Relaxed structures from a DFT study of a free-standing 1.71 nm diameter [110] nanowire of Mo (Im-3m); 65 atoms per repeat

They can include metastable forms, forms that only their symmetry keeps from distorting, and reference structures, such as a clean host or a free molecule. Many lattices were held, and may come from another functional.

A wire (65 Mo atoms), relaxed in PBEsol:
65
Lattice="4.4605 0 0 0 27.4 0 0 -13.7 23.7291" pbc="T F F"
Mo 0 5.361 5.335
Mo 2.23 6.85 5.314
Mo 0 8.339 5.335
Mo 2.23 3.79 5.422
Mo 2.23 9.91 5.422
Mo 0 2.356 5.494
Mo 0 11.344 5.494
Mo 2.23 2.131 7.488
Mo 0 3.742 7.462
Mo 2.23 5.287 7.455
Mo 0 6.85 7.457
Mo 2.23 8.413 7.455
Mo 0 9.958 7.462
Mo 2.23 11.569 7.488
Mo 0 0.722 7.604
Mo 0 12.978 7.604
Mo 2.23 0.576 9.649
Mo 0 2.2 9.64
Mo 2.23 3.726 9.64
Mo 2.23 9.974 9.64
Mo 0 11.5 9.64
Mo 2.23 13.124 9.649
Mo 0 -0.718 9.732
Mo 0 5.307 9.686
Mo 2.23 6.85 9.69
Mo 0 8.393 9.686
Mo 0 14.418 9.732
Mo 2.23 -0.73 11.865
Mo 0 0.613 11.865
Mo 2.23 2.226 11.865
Mo 0 3.768 11.865
Mo 2.23 5.311 11.865
Mo 0 6.85 11.865
Mo 2.23 8.389 11.865
Mo 0 9.932 11.865
Mo 2.23 11.474 11.865
Mo 0 13.087 11.865
Mo 2.23 14.43 11.864
Mo 0 -0.718 13.997
Mo 0 5.307 14.043
Mo 2.23 6.85 14.039
Mo 0 8.393 14.043
Mo 0 14.418 13.997
Mo 2.23 0.576 14.08
Mo 0 2.2 14.089
Mo 2.23 3.726 14.09
Mo 2.23 9.974 14.09
Mo 0 11.5 14.089
Mo 2.23 13.124 14.08
Mo 0 0.722 16.125
Mo 0 12.978 16.125
Mo 2.23 2.131 16.241
Mo 2.23 11.569 16.241
Mo 0 3.742 16.267
Mo 2.23 5.287 16.274
Mo 0 6.85 16.272
Mo 2.23 8.413 16.274
Mo 0 9.958 16.267
Mo 0 2.356 18.235
Mo 0 11.344 18.235
Mo 2.23 3.79 18.307
Mo 2.23 9.91 18.307
Mo 0 5.361 18.394
Mo 2.23 6.85 18.415
Mo 0 8.339 18.394

A wire (65 Mo atoms), relaxed in r2SCAN:
65
Lattice="4.4605 0 0 0 27.4 0 0 -13.7 23.7291" pbc="T F F"
Mo 2.23 6.85 5.234
Mo 2.23 3.765 5.339
Mo 0 5.344 5.262
Mo 0 8.356 5.262
Mo 2.23 9.935 5.339
Mo 0 2.323 5.412
Mo 0 11.378 5.412
Mo 2.23 2.091 7.442
Mo 0 3.71 7.4
Mo 2.23 5.27 7.403
Mo 0 6.85 7.399
Mo 2.23 8.43 7.403
Mo 0 9.99 7.401
Mo 2.23 11.609 7.442
Mo 0 0.658 7.566
Mo 0 13.042 7.566
Mo 2.23 0.518 9.63
Mo 0 2.155 9.606
Mo 2.23 3.695 9.611
Mo 2.23 10.005 9.611
Mo 0 11.545 9.606
Mo 2.23 13.182 9.63
Mo 0 -0.799 9.703
Mo 0 5.289 9.662
Mo 2.23 6.85 9.664
Mo 0 8.411 9.662
Mo 0 14.499 9.704
Mo 2.23 -0.798 11.865
Mo 0 0.546 11.865
Mo 2.23 2.19 11.865
Mo 0 3.731 11.865
Mo 2.23 5.298 11.865
Mo 0 6.85 11.865
Mo 2.23 8.402 11.865
Mo 0 9.969 11.865
Mo 2.23 11.51 11.865
Mo 0 13.154 11.865
Mo 2.23 14.498 11.864
Mo 0 -0.799 14.025
Mo 0 14.499 14.026
Mo 2.23 0.518 14.1
Mo 0 2.155 14.123
Mo 2.23 3.695 14.118
Mo 0 5.289 14.067
Mo 2.23 6.85 14.065
Mo 0 8.411 14.067
Mo 2.23 10.005 14.118
Mo 0 11.545 14.123
Mo 2.23 13.183 14.099
Mo 0 0.658 16.163
Mo 0 13.042 16.163
Mo 2.23 2.091 16.287
Mo 0 3.71 16.328
Mo 2.23 5.27 16.326
Mo 0 6.85 16.33
Mo 2.23 8.43 16.326
Mo 0 9.991 16.329
Mo 2.23 11.609 16.287
Mo 0 2.322 18.318
Mo 0 11.377 18.317
Mo 2.23 3.765 18.39
Mo 2.23 9.935 18.391
Mo 0 5.344 18.467
Mo 2.23 6.85 18.495
Mo 0 8.356 18.467
